Relaxed surfaces of TlRhSe2 (R-3m)

Miller indices refer to the conventional cell with roughly a = 3.8 Å, c = 22.0 Å. A slab's termination, or an adsorbate's site, needn't be the most stable one. Unless it was free, the lattice is the bulk crystal's, which may come from another functional.

A (0001) slab (4 Rh, 8 Se and 4 Tl atoms), relaxed in r2SCAN:
16
Lattice="3.8196 0 0 0 6.6157 0 0 0 28.8586" pbc="T T F"
Tl 0 0.035 7.471
Se 0 2.179 9.581
Se 1.91 5.544 9.57
Rh 0 4.405 10.803
Rh 1.91 1.105 10.857
Se 1.91 3.328 12.031
Se 0 6.593 12.071
Tl 0 2.199 14.415
Tl 1.91 5.519 14.443
Se 1.91 1.125 16.787
Se 0 4.39 16.828
Rh 0 6.613 18.002
Rh 1.91 3.313 18.055
Se 0 2.174 19.289
Se 1.91 5.54 19.277
Tl 1.91 1.068 21.388

A (0001) slab (2 Rh, 4 Se and 2 Tl atoms), relaxed in r2SCAN with the first 3 atoms held:
8
Lattice="3.8196 0 0 -1.9098 3.3078 0 0 0 26.4809" pbc="T T F"
Tl 0 0 12.052
Se 0 2.205 14.429
Rh 1.91 1.103 15.666
Se 0 0 7.389
Rh 0 2.205 8.632
Se 1.91 1.103 9.851
Se 0 0 16.95
Tl 0 2.205 19.251
